Relaxed point defects in Ba4HfTiS4Se4 (Cmmm)

Each is one defect in a periodic cell, named by the atoms that it adds and removes. Nearby atoms may have rearranged, and its site needn't be the most stable one. Unless it was free, the lattice is the bulk crystal's, which may come from another functional.

Hf in place of one S atom (Ba16Hf5S15Se16Ti4, charge +3, atomic moments summing to 2.1 μB), relaxed in r2SCAN:
56
Lattice="0 -6.9 6.899 0 6.9 6.899 -16.4084 0 0" pbc="T T T"
Se -13.691 0.024 0.038
Se -2.518 0.382 0.407
S -8.197 -1.69 1.73
S -8.18 1.714 1.741
S -0.102 -1.137 2.077
Hf -0.971 1.251 2.348
Ti -8.256 -0.065 3.446
Se -10.788 0.025 3.419
Se -5.679 0.001 3.435
Se -13.75 3.368 3.377
Ti -16.323 -3.404 3.459
Ba -13.877 -0.129 3.543
Ba -2.824 -0.63 4.016
S -0.057 1.422 4.652
S -8.224 -1.688 5.137
S -8.19 1.709 5.125
S -0.012 -1.857 5.28
S -0.152 4.928 5.341
Ba -14.054 -3.405 6.824
Se -5.512 -3.374 6.833
Ba -2.381 -3.289 6.755
Se -13.712 0.04 6.846
Ba -5.954 -6.856 6.904
Hf -8.21 -3.475 6.89
Se -10.891 -3.436 6.877
Hf -16.353 0.042 6.873
Ba -10.416 0.013 6.902
Ba -6.002 0.031 6.944
Ba -13.98 3.422 6.889
Hf -8.19 3.42 6.88
Se -10.865 3.473 6.873
Se -5.497 3.513 6.855
Ba -2.374 3.41 7.025
Se -2.664 0.089 7.055
S -16.334 1.96 8.422
S -8.185 -1.686 8.643
S -16.366 -1.664 8.699
S -8.178 1.699 8.656
Se -2.501 -3.753 10.038
Ba -13.999 0.105 10.22
Ba -5.949 -3.471 10.311
Ba -10.396 -3.44 10.322
Se -10.818 -0.002 10.34
Ba -2.307 0 10.314
Se -2.626 3.247 10.298
Ba -10.428 3.432 10.327
Ba -5.989 3.377 10.318
Se -13.779 3.483 10.286
Ti -16.139 -3.257 10.351
Ti -8.186 -0.052 10.36
Se -5.516 -0.044 10.379
S -8.181 -1.684 12.036
S -16.384 1.675 11.953
S -8.184 1.699 12.023
Hf -16.199 -0.049 13.586
Ba -10.386 0.015 13.772

Hf in place of one S atom (Ba16Hf5S15Se16Ti4, charge +5, atomic moments summing to 0.8 μB), loosely relaxed in r2SCAN:
56
Lattice="0 -6.9 6.899 0 6.9 6.899 -16.4084 0 0" pbc="T T T"
Se -14.156 0.455 0.541
Se -2.25 0.458 0.544
S -8.204 -1.666 1.725
S -8.207 1.733 1.747
S 0 -1.296 2.12
Hf -0.002 1.221 2.309
Se -14.209 2.852 2.964
Se -2.198 2.853 2.964
Ti 0 -3.316 3.443
Se -10.753 0.048 3.417
Se -5.656 0.048 3.413
Ti -8.203 -0.053 3.453
Ba -13.69 -0.427 3.795
Ba -2.721 -0.427 3.799
S 0 1.201 4.67
S -8.204 -1.666 5.143
S -8.203 1.735 5.12
S -0.001 -1.938 5.317
S 0.001 4.604 5.555
Ba -13.961 -3.272 6.744
Ba -2.453 -3.27 6.741
Se -10.877 3.544 6.845
Ba -10.418 -6.839 6.904
Ba -5.994 -6.833 6.902
Hf -8.202 -3.462 6.897
Se -10.874 -3.378 6.865
Se -5.529 -3.381 6.865
Ba -6.033 0.047 6.919
Se -13.73 0.103 6.949
Ba -10.375 0.055 6.918
Hf -0.002 0.126 6.903
Hf -8.208 3.441 6.884
Se -5.539 3.541 6.851
Se -2.681 0.105 6.952
Ba -13.919 3.426 7.06
Ba -2.486 3.426 7.059
S 0.001 2.067 8.365
S -8.206 -1.672 8.651
S -8.204 1.718 8.66
S -0.001 -1.483 8.787
Ba -13.939 0.099 10.189
Ba -2.472 0.099 10.188
Ba -10.419 -3.451 10.318
Ba -5.992 -3.449 10.313
Ti 0.001 -3.103 10.335
Se -13.794 3.308 10.325
Se -2.615 3.31 10.323
Ba -10.381 3.43 10.324
Ba -6.028 3.425 10.33
Ti -8.209 -0.05 10.372
Se -10.844 -0.021 10.378
Se -5.567 -0.02 10.376
S -0.003 1.51 11.696
S -8.205 -1.663 12.044
S -8.207 1.712 12.032
Hf 0.001 -0.134 13.353

Hf in place of one Se atom (Ba16Hf5S16Se15Ti4, charge +2), loosely relaxed in r2SCAN:
56
Lattice="0 -6.9 6.899 0 6.9 6.899 -16.4084 0 0" pbc="T T T"
S -7.854 -1.385 1.47
S -0.023 -1.725 1.759
Hf -9.779 -1.778 2.683
Se -2.665 -3.433 3.437
Ba -14.246 0.007 3.445
Ti -7.966 0.234 3.394
Se -13.822 -3.369 3.486
Ti -0.123 -3.432 3.458
Ba -2.254 0.045 3.455
Se -13.767 3.395 3.502
Ti -0.009 3.445 3.464
Se -5.511 0.024 3.571
S -8.722 -1.734 4.828
S -0.009 -5.115 5.144
S -0.047 -1.724 5.153
S -8.537 1.65 5.228
S -0.035 1.783 5.156
Ba -5.805 -6.722 6.743
Se -5.585 -3.307 6.732
Se -13.724 0.072 6.847
Hf -8.142 3.439 6.846
Se -5.549 3.392 6.843
Hf -16.392 -6.874 6.9
Se -2.669 -6.862 6.895
Se -13.7 -6.831 6.907
Ba -14.201 -3.403 6.923
Hf -8.227 -3.433 6.866
Ba -2.272 -3.401 6.908
Se -2.699 0.037 6.939
Hf -0.038 0.024 6.906
Ba -5.91 0.068 6.909
Ba -14.179 3.506 6.949
Ba -2.259 3.483 6.885
Se -10.934 -3.448 6.991
Ba -10.549 -0.027 7.093
Se -10.866 3.824 7.491
S -8.17 -1.542 8.459
S -0.015 -5.117 8.657
S -8.179 -4.99 8.703
S -16.391 -1.736 8.663
S -16.399 1.786 8.663
S -8.331 1.862 8.789
Ba -10.512 -3.452 10.287
Ba -5.887 -3.38 10.306
Se -2.642 -3.407 10.337
Se -10.96 -0.356 10.346
Ba -14.226 -0.055 10.346
Ti -8.051 -0.015 10.304
Se -5.557 0.036 10.301
Ba -2.246 0.012 10.347
Ba -5.931 3.486 10.302
Ba -10.922 2.542 10.764
S -8.231 -1.784 11.934
S -16.403 -1.74 12.051
S -8.198 1.653 12.071
Ba -10.46 0.126 13.632

Hf in place of one Se atom (Ba16Hf5S16Se15Ti4, charge +4), relaxed in r2SCAN:
56
Lattice="0 -6.9 6.899 0 6.9 6.899 -16.4084 0 0" pbc="T T T"
Hf -0.136 0.09 0.098
S -8.283 -1.724 1.73
S -8.113 1.69 1.72
S -16.3 1.737 1.755
Ba -10.298 3.249 3.248
Ba -6.011 -3.411 3.447
Se -10.906 -0.001 3.409
Ti -8.147 -0.027 3.437
Se -5.606 -0.008 3.431
Ti -0.274 3.318 3.363
Se -13.836 -3.403 3.505
Ba -10.545 -3.372 3.501
Se -2.722 -3.413 3.49
Ti -0.18 -3.423 3.492
Ba -2.338 -0.062 3.49
Se -2.67 3.513 3.525
Ba -14.18 -0.081 3.576
Se -13.829 3.643 3.682
S -8.249 -1.7 5.116
S -8.287 1.69 5.14
S -0.09 -1.744 5.164
S -0.056 1.871 5.197
Hf -12.512 5.142 5.159
S -13.961 6.477 6.499
Se -11.092 3.693 6.659
Ba -14.206 -3.329 6.835
Ba -10.532 -0.075 6.797
Ba -6.034 -0.03 6.838
Se -2.664 6.76 6.774
Se -10.928 -3.464 6.884
Se -5.545 -3.455 6.868
Hf -8.175 -3.443 6.854
Ba -2.321 -3.413 6.861
Se -13.816 -0.018 6.896
Se -2.79 -0.043 6.877
Hf -0.168 -0.009 6.906
Hf -8.111 3.442 6.876
Se -5.573 3.394 6.92
Ba -2.395 3.359 6.997
Ba -10.305 -6.723 7.059
Ba -14.37 3.186 7.225
S -8.278 -1.665 8.63
S -8.52 1.686 8.632
S -0.037 5.128 8.573
S -0.236 1.756 8.66
S -0.041 -1.722 8.801
Ba -14.376 0.313 10.107
Ba -5.978 -3.477 10.318
Ti -7.959 -0.016 10.33
Se -5.574 0.055 10.26
Ba -2.377 0.096 10.279
Se -11.164 -0.264 10.609
S -8.189 -1.687 12.012
S -8.271 1.685 11.984
S -0.044 1.661 12.038
Ba -5.966 -0.001 13.787

Hf in place of one Se atom (Ba16Hf5S16Se15Ti4, charge +6), relaxed in r2SCAN:
56
Lattice="0 -6.9 6.899 0 6.9 6.899 -16.4084 0 0" pbc="T T T"
Hf -0.121 0.059 0.074
S -8.286 -1.72 1.733
S -16.284 1.738 1.748
S -8.105 1.685 1.727
Ti -0.256 3.312 3.341
Ba -6.03 -3.425 3.444
Ti -8.145 -0.052 3.443
Se -10.893 -0.003 3.413
Se -5.615 -0.014 3.431
Ba -5.996 3.419 3.427
Se -13.881 -3.379 3.514
Ba -10.548 -3.375 3.503
Se -2.698 -3.411 3.486
Ti -0.196 -3.416 3.477
Ba -2.406 -0.059 3.491
Ba -14.086 -0.052 3.57
Se -13.845 3.64 3.648
S -8.245 -1.696 5.122
S -8.284 1.688 5.136
Hf -12.51 5.126 5.136
S -0.086 -1.734 5.16
S -0.051 1.969 5.23
S -13.996 6.45 6.481
Se -11.103 3.692 6.649
Ba -2.379 -3.417 6.846
Ba -14.117 -3.334 6.846
Ba -10.529 -0.073 6.808
Ba -6.035 -0.03 6.847
Se -2.633 6.733 6.752
Se -10.919 -3.466 6.882
Hf -8.175 -3.46 6.86
Se -5.547 -3.456 6.869
Se -13.853 -0.019 6.887
Se -2.762 -0.039 6.872
Hf -0.166 -0.018 6.919
Hf -8.115 3.418 6.885
Se -5.58 3.395 6.922
Ba -5.979 6.888 6.889
Ba -2.453 3.354 6.988
Ba -10.303 -6.718 7.069
Ba -14.31 3.184 7.239
S -8.278 -1.657 8.631
S -8.524 1.689 8.642
S -0.049 5.135 8.589
S -0.233 1.775 8.67
S -0.043 -1.687 8.847
Ba -10.29 -3.664 10.132
Ba -14.319 0.343 10.108
Ti -7.969 -0.039 10.347
Se -5.589 0.041 10.274
Ba -2.436 0.102 10.273
Se -2.625 -3.4 10.388
Se -11.165 -0.266 10.611
S -8.203 -1.683 12.018
S -8.274 1.687 11.978
S -0.044 1.671 12.04

Hf in place of one Se atom (Ba16Hf5S16Se15Ti4, charge +5, atomic moments summing to 0.8 μB), loosely relaxed in r2SCAN:
56
Lattice="0 -6.9 6.899 0 6.9 6.899 -16.4084 0 0" pbc="T T T"
Hf -0.135 0.075 0.09
S -8.284 -1.715 1.735
S -16.302 1.74 1.742
S -8.113 1.689 1.73
Ba -10.305 3.248 3.25
Ti -0.267 3.323 3.348
Se -10.888 0 3.419
Ti -8.147 -0.045 3.445
Se -5.623 -0.008 3.437
Ba -5.976 3.419 3.426
Se -13.84 -3.393 3.506
Ba -10.556 -3.372 3.504
Ba -6.012 -3.413 3.452
Se -2.727 -3.413 3.488
Ti -0.186 -3.428 3.487
Ba -2.356 -0.064 3.485
Se -2.658 3.514 3.516
Ba -14.147 -0.082 3.571
Se -13.839 3.651 3.675
S -8.249 -1.695 5.123
S -8.284 1.693 5.136
S -0.089 -1.737 5.163
S -0.053 1.895 5.197
Hf -12.512 5.144 5.156
S -13.959 6.478 6.505
Se -11.082 3.698 6.657
Ba -2.334 -3.417 6.849
Ba -14.175 -3.327 6.823
Ba -10.533 -0.072 6.805
Ba -6.033 -0.03 6.843
Se -2.667 6.754 6.765
Se -10.906 -3.457 6.885
Hf -8.173 -3.454 6.861
Se -5.558 -3.45 6.874
Se -13.808 -0.026 6.883
Se -2.793 -0.042 6.869
Hf -0.164 -0.004 6.897
Hf -8.122 3.422 6.89
Se -5.596 3.395 6.928
Ba -5.961 6.898 6.898
Ba -2.414 3.359 6.996
Ba -10.316 -6.72 7.067
Ba -14.344 3.177 7.224
S -8.278 -1.657 8.635
S -8.522 1.69 8.645
S -0.236 1.754 8.647
S -0.043 5.122 8.558
S -0.047 -1.711 8.804
Ba -14.356 0.318 10.097
Ti -7.96 -0.035 10.348
Se -5.589 0.052 10.268
Ba -2.391 0.101 10.27
Se -11.151 -0.261 10.614
S -8.188 -1.681 12.022
S -0.042 1.644 12.03
S -8.271 1.688 11.983

Hf in place of one Ba atom (Ba15Hf5S16Se16Ti4, charge +2), relaxed in r2SCAN:
56
Lattice="0 -6.9 6.899 0 6.9 6.899 -16.4084 0 0" pbc="T T T"
Se -2.698 0.014 0.027
Se -13.463 0.104 0.104
Hf -10.926 0.186 0.227
S -8.531 1.135 1.192
S -16.333 -1.698 1.775
S -16.389 1.786 1.789
Se -10.902 -0.089 2.989
Ti -8.117 -0.122 3.238
Se -5.646 0.141 3.388
Ti -16.299 -3.416 3.471
Se -13.744 -3.428 3.482
Se -2.528 -3.397 3.497
Ba -14.141 0.045 3.482
Ba -2.252 0.039 3.521
Se -2.572 3.511 3.512
Ti -0.001 3.498 3.5
S -8.418 1.728 4.928
S -8.299 -1.718 5.125
S -16.339 -5.131 5.197
S -16.346 -1.714 5.182
S -16.364 1.8 5.191
S -16.315 5.211 5.209
Ba -10.489 -0.204 6.616
Se -10.938 -3.924 6.829
Hf -8.191 -3.547 6.828
Hf -8.215 3.384 6.832
Hf -0.15 -6.854 6.938
Ba -14.162 -3.417 6.948
Ba -2.243 -3.375 6.932
Hf -16.405 0.035 6.936
Ba -6.035 -0.048 6.878
Se -2.686 0.012 6.908
Se -5.557 3.278 6.903
Ba -2.239 3.424 6.946
Ba -14.083 3.527 6.929
Se -10.802 4.284 6.931
Se -5.579 -3.515 7.024
Se -13.655 0.061 6.963
S -8.629 1.457 8.422
S -8.451 -1.878 8.671
S -16.368 -1.704 8.703
S -16.36 1.792 8.69
S -7.975 4.905 8.787
Se -5.598 0.009 10.166
Ba -2.26 0.051 10.326
Ba -10.455 3.373 10.285
Ba -5.733 3.425 10.338
Se -13.773 -3.413 10.384
Ba -10.57 -3.416 10.361
Ba -5.88 -3.384 10.364
Ba -14.067 0.029 10.428
Ti -8.219 -0.036 10.421
Se -10.751 0.035 11.207
S -7.965 1.838 11.775
S -8.009 -1.733 12.005
Ba -5.936 -0.087 13.687

Hf in place of one Ba atom (Ba15Hf5S16Se16Ti4, charge +3, atomic moments summing to 0.6 μB), relaxed in r2SCAN:
56
Lattice="0 -6.9 6.899 0 6.9 6.899 -16.4084 0 0" pbc="T T T"
Hf -10.92 0.21 0.265
S -8.526 1.145 1.213
S -16.335 -1.697 1.769
Se -10.901 -0.097 2.996
Ti -8.115 -0.13 3.257
Se -5.645 0.121 3.396
Ti -16.301 -3.412 3.479
Se -13.741 -3.422 3.465
Se -2.532 -3.4 3.488
Ba -14.156 0.046 3.48
Ba -2.246 0.038 3.517
Se -13.773 3.487 3.488
S -8.411 1.723 4.933
S -8.297 -1.729 5.129
S -16.33 -5.124 5.194
S -16.358 -1.711 5.18
S -16.375 1.806 5.192
Ba -10.505 -0.211 6.602
Se -10.925 -3.922 6.808
Hf -8.196 3.381 6.837
Ba -5.925 6.809 6.841
Se -2.702 -6.872 6.919
Hf -0.156 -6.854 6.941
Hf -8.196 -3.537 6.851
Ba -14.17 -3.411 6.946
Ba -2.237 -3.375 6.929
Ba -6.034 -0.054 6.856
Se -2.7 0.02 6.92
Hf 0 0.042 6.942
Se -5.562 3.282 6.889
Ba -2.23 3.437 6.943
Ba -14.09 3.527 6.917
Se -10.762 4.313 6.885
Se -13.449 -6.792 6.988
Se -5.588 -3.536 6.995
Se -13.665 0.064 6.955
S -8.642 1.447 8.415
S -16.384 -5.111 8.685
S -8.443 -1.886 8.682
S -16.371 -1.702 8.701
S -16.362 1.793 8.692
S -7.975 4.895 8.797
Se -5.621 -0.015 10.193
Ba -10.578 -3.452 10.342
Ba -2.233 0.054 10.343
Ba -10.466 3.385 10.274
Ba -5.879 -3.427 10.357
Se -2.581 -3.389 10.404
Ti -0.014 -3.398 10.394
Ba -14.079 0.033 10.413
Ti -8.208 -0.015 10.38
Ba -5.724 3.439 10.354
Se -10.713 0.037 11.257
S -7.98 1.806 11.775
S -8.014 -1.702 12.022
S -16.317 -1.683 12.101

Ti in place of one S atom (Ba16Hf4S15Se16Ti5, charge +2, atomic moments summing to 1.5 μB), loosely relaxed in r2SCAN:
56
Lattice="0 -6.9 6.899 0 6.9 6.899 -16.4084 0 0" pbc="T T T"
Se -2.512 0.387 0.454
S -8.198 -1.692 1.735
S -8.178 1.705 1.749
S -0.09 -1.173 2.069
Ti -0.93 1.264 2.417
Se -2.47 3.125 3.131
Ti -16.329 -3.362 3.421
Se -10.786 0.018 3.43
Ba -13.902 -0.112 3.515
Ti -8.246 -0.055 3.452
Se -5.671 -0.013 3.453
Ba -2.749 -0.582 3.911
S -0.031 1.44 4.637
S -8.224 -1.695 5.143
S -8.189 1.706 5.13
S -0.013 -1.85 5.286
S -0.168 4.92 5.35
Ba -14.073 -3.408 6.814
Se -5.512 -3.385 6.847
Ba -2.342 -3.316 6.78
Hf -16.357 0.065 6.827
Se -13.701 0.05 6.838
Ba -5.924 -6.857 6.918
Se -13.722 -6.843 6.947
Hf -8.203 -3.472 6.896
Se -10.888 -3.441 6.88
Ba -10.417 0.012 6.907
Ba -5.988 0.026 6.944
Hf -8.191 3.426 6.887
Ba -14.016 3.458 6.865
Se -10.87 3.468 6.878
Se -5.5 3.513 6.862
Se -2.674 0.09 7.011
Ba -2.359 3.427 7.027
S -16.336 1.939 8.409
S -16.37 -1.666 8.663
S -8.184 -1.694 8.653
S -8.174 1.693 8.659
Ba -14.051 0.091 10.243
Se -13.749 -3.515 10.251
Ba -5.914 -3.479 10.318
Ba -10.416 -3.444 10.326
Ti -16.172 -3.269 10.3
Se -10.823 -0.002 10.343
Ba -2.275 -0.003 10.3
Se -2.66 3.243 10.308
Ba -10.426 3.43 10.33
Ba -5.986 3.375 10.326
Se -13.757 3.478 10.276
Se -5.514 -0.051 10.384
Ti -8.193 -0.049 10.368
S -8.185 -1.689 12.04
S -16.389 1.691 11.967
S -8.181 1.688 12.034
Hf -16.285 -0.047 13.624
Ba -10.412 0.014 13.779

Ti in place of one S atom (Ba16Hf4S15Se16Ti5, charge +4), relaxed in r2SCAN:
56
Lattice="0 -6.9 6.899 0 6.9 6.899 -16.4084 0 0" pbc="T T T"
Hf -16.255 0.023 0.027
Se -1.28 1.429 1.493
S -8.25 -1.718 1.721
S -8.262 1.652 1.712
Ti -15.364 2.368 2.374
Se -10.812 -0.076 3.45
Ti -8.219 -0.104 3.437
Se -5.623 -0.024 3.387
Se -13.492 3.303 3.423
Ba -10.353 3.412 3.42
Ba -6.163 3.419 3.42
Ba -13.84 -0.501 3.612
Ba -2.547 -0.298 3.671
S -16.327 1.646 4.659
S 0.002 -1.835 5.017
S -8.19 -1.724 5.118
S -8.234 1.657 5.135
Ba -13.913 -3.221 6.41
Ba -2.412 -3.244 6.61
Hf -16.387 -0.015 6.603
Se -10.873 -3.421 6.825
Ba -14.149 3.302 6.766
Ba -10.482 -6.89 6.898
Hf -8.211 -3.5 6.865
Se -5.54 -3.504 6.856
Se -13.778 0.018 6.866
Ba -10.43 -0.003 6.889
Ba -6.023 -0.01 6.897
Se -2.624 -0.012 6.896
Hf -8.267 3.402 6.878
Se -10.958 3.485 6.875
Se -5.566 3.467 6.902
Ba -2.417 3.297 6.971
Se -13.967 -6.152 7.608
S -0.05 1.586 8.49
S -0.018 5.019 8.517
S -16.293 -2.345 8.556
S -8.231 -1.695 8.61
S -8.256 1.669 8.639
Ba -14.138 -0.183 10.144
Se -13.836 3.182 10.134
Ba -2.461 0.079 10.175
Ti -0.015 3.266 10.168
Se -2.638 3.357 10.242
Ti -8.281 -0.051 10.336
Ba -10.448 3.366 10.286
Ba -6.015 3.39 10.307
Se -10.917 -0.054 10.351
Se -5.614 -0.005 10.358
Se -3.093 -3.214 10.579
Ti -0.777 -3.226 10.563
S -8.26 -1.696 12.043
S -0.067 1.649 11.958
S -8.261 1.666 12.007
S -0.082 -1.678 12.084
Ba -6.102 -0.021 13.768

Ti in place of one S atom (Ba16Hf4S15Se16Ti5, charge +6), relaxed in r2SCAN:
56
Lattice="0 -6.9 6.899 0 6.9 6.899 -16.4084 0 0" pbc="T T T"
Se -13.783 0.229 0.51
S -8.257 -1.689 1.712
S -8.297 1.713 1.716
S -0.05 -1.247 2.009
Ti -15.465 1.039 2.511
Se -14.038 2.903 3.074
Se -5.633 0.017 3.32
Se -10.753 0.002 3.404
Ti -8.162 -0.035 3.437
Ba -2.584 -0.041 3.532
Ba -13.538 -0.738 3.96
S -16.383 1.334 4.635
S -8.214 -1.684 5.104
S -8.214 1.707 5.099
S -0.012 -1.966 5.251
S -16.252 4.777 5.348
Ba -2.664 -3.029 6.584
Ba -14.107 -3.42 6.782
Se -10.989 -3.372 6.791
Se -2.719 0.136 6.757
Se -10.916 3.491 6.82
Hf -8.323 -3.468 6.856
Se -5.638 -3.486 6.862
Ba -10.407 0.036 6.896
Ba -6.07 0.032 6.88
Hf -0.038 0.037 6.85
Hf -8.231 3.442 6.865
Ba -2.469 3.374 6.899
Se -5.553 3.528 6.855
Se -13.794 -0.009 6.999
Ba -13.973 3.272 6.996
Se -0.76 -4.94 8.107
S -0.096 1.968 8.36
S -8.269 -1.684 8.61
S -8.241 1.696 8.623
S -0.08 -1.598 8.765
Ba -2.534 0.131 10.014
Ba -14.043 -0.108 10.246
Se -2.616 3.488 10.219
Ba -10.468 -3.478 10.293
Ba -6.096 -3.424 10.295
Ti -0.377 -3.281 10.278
Se -10.911 -0.046 10.332
Ti -8.308 -0.045 10.318
Se -5.624 -0.003 10.34
Se -13.92 3.13 10.306
Ba -10.425 3.372 10.276
Ba -6.051 3.426 10.287
Se -2.73 -3.352 10.432
Ti -0.086 3.361 10.407
S -0.184 1.41 11.813
S -8.27 -1.693 11.999
S -8.29 1.7 11.986
Hf -16.153 -0.162 13.599
Ba -6.164 0.022 13.723
Ba -10.428 0.013 13.762

Ti in place of one S atom (Ba16Hf4S15Se16Ti5, charge +3, atomic moments summing to 2.3 μB), relaxed in r2SCAN:
56
Lattice="0 -6.9 6.899 0 6.9 6.899 -16.4084 0 0" pbc="T T T"
Se -2.474 0.402 0.456
S -8.197 -1.692 1.732
S -8.182 1.71 1.745
S -0.088 -1.173 2.059
Ti -0.928 1.202 2.373
Se -2.442 3.079 3.118
Ti -8.249 -0.063 3.447
Se -10.787 0.018 3.426
Se -5.675 -0.002 3.44
Ti -16.325 -3.373 3.476
Ba -13.884 -0.12 3.524
Ba -2.78 -0.571 3.957
S -0.045 1.4 4.633
S -8.216 -1.691 5.14
S -8.193 1.709 5.126
S -0.004 -1.854 5.268
S -0.154 4.947 5.313
Ba -14.039 -3.387 6.822
Se -5.511 -3.385 6.846
Ba -2.36 -3.298 6.776
Se -13.718 0.048 6.847
Ba -5.943 -6.86 6.908
Se -13.715 -6.846 6.944
Hf -8.205 -3.474 6.894
Se -10.889 -3.435 6.878
Ba -10.413 0.01 6.903
Ba -5.998 0.031 6.944
Hf -16.362 0.069 6.864
Ba -13.992 3.441 6.867
Hf -8.185 3.419 6.883
Se -10.863 3.473 6.875
Se -5.493 3.514 6.856
Se -2.662 0.101 7.036
Ba -2.376 3.434 7.024
S -16.34 1.988 8.424
S -8.184 -1.691 8.649
S -16.382 -1.659 8.682
S -8.177 1.696 8.659
Se -13.812 -3.543 10.25
Ba -14.021 0.086 10.232
Ba -5.937 -3.474 10.317
Ba -10.416 -3.446 10.321
Ti -16.231 -3.285 10.339
Se -10.824 -0.005 10.341
Ba -2.302 0.023 10.299
Se -2.616 3.266 10.305
Ba -10.424 3.43 10.332
Ba -5.979 3.379 10.32
Se -13.79 3.474 10.285
Ti -8.191 -0.054 10.365
Se -5.51 -0.047 10.381
S -8.185 -1.687 12.038
S -16.388 1.692 11.962
S -8.18 1.694 12.026
Hf -16.245 -0.059 13.61
Ba -10.394 0.018 13.776

Ti in place of one S atom (Ba16Hf4S15Se16Ti5, charge +5, atomic moments summing to 0.8 μB), loosely relaxed in r2SCAN:
56
Lattice="0 -6.9 6.899 0 6.9 6.899 -16.4084 0 0" pbc="T T T"
Se -13.766 0.251 0.495
S -8.255 -1.702 1.704
S -8.297 1.704 1.707
S -0.031 -1.218 2.025
Ti -15.463 1.138 2.595
Se -13.983 2.996 3.131
Se -5.632 0.012 3.316
Ti -8.18 -0.057 3.428
Se -10.757 -0.011 3.409
Ba -2.572 -0.017 3.545
Se -2.75 3.554 3.577
Ba -13.571 -0.762 3.921
S -16.385 1.4 4.709
S -8.205 -1.692 5.1
S -8.215 1.698 5.093
S -0.006 -1.953 5.239
S -16.318 4.845 5.326
Ba -2.65 -3.006 6.601
Ba -14.117 -3.409 6.79
Se -10.988 -3.374 6.781
Se -2.722 0.15 6.771
Se -10.93 3.481 6.817
Hf -8.321 -3.486 6.855
Se -5.631 -3.493 6.851
Ba -10.423 0.026 6.888
Ba -6.058 0.025 6.874
Hf -0.032 -0.002 6.882
Ba -14.012 3.276 6.926
Hf -8.237 3.431 6.856
Ba -2.455 3.391 6.901
Se -5.556 3.52 6.854
Se -13.788 -0.01 6.987
Se -0.813 -4.995 8.1
S -0.091 1.986 8.349
S -8.266 -1.692 8.602
S -8.247 1.686 8.615
S -0.096 -1.6 8.759
Ba -2.508 0.1 10.046
Ba -14.056 -0.128 10.244
Se -2.614 3.49 10.231
Ba -10.478 -3.493 10.285
Ba -6.083 -3.435 10.291
Ti -0.366 -3.37 10.257
Se -10.91 -0.06 10.328
Ti -8.296 -0.058 10.314
Se -5.62 -0.005 10.34
Se -13.898 3.119 10.287
Ba -10.437 3.362 10.269
Ba -6.041 3.42 10.282
Ti -0.078 3.345 10.39
S -0.153 1.434 11.796
S -8.272 -1.7 11.994
S -8.291 1.691 11.977
Hf -16.138 -0.138 13.615
Ba -6.159 0.015 13.722
Ba -10.434 0.006 13.761

Ti in place of one Se atom (Ba16Hf4S16Se15Ti5, charge +4), relaxed in r2SCAN:
56
Lattice="0 -6.9 6.899 0 6.9 6.899 -16.4084 0 0" pbc="T T T"
Hf -0.097 0.077 0.079
S -8.294 -1.716 1.739
S -16.238 1.729 1.742
S -8.128 1.693 1.732
Ba -10.334 3.267 3.272
Se -10.912 0.012 3.418
Ti -8.146 -0.016 3.441
Se -5.606 0.001 3.438
Ti -0.25 3.311 3.353
Ba -5.988 3.425 3.427
Se -13.835 -3.418 3.493
Ba -10.552 -3.352 3.512
Ba -6.016 -3.4 3.461
Se -2.726 -3.417 3.481
Ti -0.181 -3.425 3.473
Ba -2.332 -0.069 3.48
Se -2.658 3.502 3.507
Ba -14.168 -0.095 3.574
Se -13.805 3.706 3.746
S -8.246 -1.692 5.128
S -8.294 1.7 5.149
S -0.087 -1.747 5.155
S -0.045 1.865 5.186
Ti -12.532 5.147 5.161
S -13.934 6.427 6.453
Se -11.134 3.767 6.602
Ba -2.318 -3.419 6.847
Ba -14.19 -3.332 6.814
Ba -10.537 -0.071 6.793
Ba -6.033 -0.028 6.842
Se -2.642 6.756 6.77
Ba -5.976 -6.894 6.902
Se -10.93 -3.46 6.899
Se -5.55 -3.454 6.881
Hf -8.183 -3.441 6.866
Se -2.791 -0.054 6.865
Se -13.81 -0.024 6.89
Hf -0.164 -0.018 6.899
Se -5.589 3.397 6.937
Hf -8.13 3.451 6.884
Ba -2.394 3.345 6.983
Ba -10.347 -6.73 7.061
Ba -14.336 3.188 7.197
S -8.288 -1.655 8.642
S -8.557 1.696 8.642
S -0.228 1.75 8.648
S -0.02 5.119 8.557
S -0.03 -1.731 8.787
Ba -14.353 0.282 10.109
Ti -7.96 -0.013 10.343
Se -5.577 0.067 10.268
Ba -2.371 0.09 10.263
Se -11.212 -0.334 10.692
S -8.188 -1.675 12.02
S -0.032 1.65 12.027
S -8.285 1.69 11.99

Ti in place of one Se atom (Ba16Hf4S16Se15Ti5, charge +6), relaxed in r2SCAN:
56
Lattice="0 -6.9 6.899 0 6.9 6.899 -16.4084 0 0" pbc="T T T"
Hf -0.079 0.039 0.074
S -8.301 -1.709 1.729
S -16.232 1.728 1.747
S -8.122 1.694 1.725
Ti -0.248 3.295 3.339
Ba -6.034 -3.408 3.449
Se -10.899 0.007 3.416
Ti -8.156 -0.034 3.436
Se -5.62 -0.002 3.427
Se -13.873 -3.393 3.515
Ba -10.549 -3.35 3.509
Se -2.693 -3.422 3.486
Ti -0.181 -3.446 3.472
Ba -2.401 -0.075 3.491
Se -2.62 3.477 3.479
Ba -14.084 -0.068 3.587
Se -13.825 3.694 3.72
S -8.245 -1.686 5.121
S -8.293 1.701 5.135
Ti -12.534 5.123 5.139
S -0.084 -1.742 5.161
S -0.039 1.96 5.228
S -13.975 6.398 6.435
Se -11.136 3.77 6.576
Ba -2.376 -3.427 6.843
Ba -14.113 -3.331 6.843
Ba -10.531 -0.069 6.792
Ba -6.035 -0.027 6.837
Se -2.606 6.732 6.756
Ba -5.981 -6.893 6.893
Se -10.919 -3.453 6.883
Hf -8.181 -3.454 6.859
Se -5.553 -3.449 6.868
Se -13.846 -0.024 6.897
Se -2.756 -0.046 6.876
Hf -0.159 -0.032 6.918
Hf -8.131 3.436 6.88
Se -5.594 3.404 6.922
Ba -2.446 3.346 6.989
Ba -10.347 -6.721 7.058
Ba -14.289 3.188 7.225
S -8.291 -1.643 8.631
S -8.559 1.701 8.639
S -0.033 5.128 8.595
S -0.223 1.767 8.67
S -0.034 -1.703 8.846
Ba -10.324 -3.64 10.148
Ba -14.308 0.313 10.125
Ba -6.003 -3.477 10.315
Ti -7.96 -0.028 10.343
Se -5.586 0.057 10.267
Ba -2.425 0.092 10.274
Se -11.208 -0.357 10.695
S -8.197 -1.669 12.015
S -8.292 1.693 11.972
S -0.032 1.669 12.047
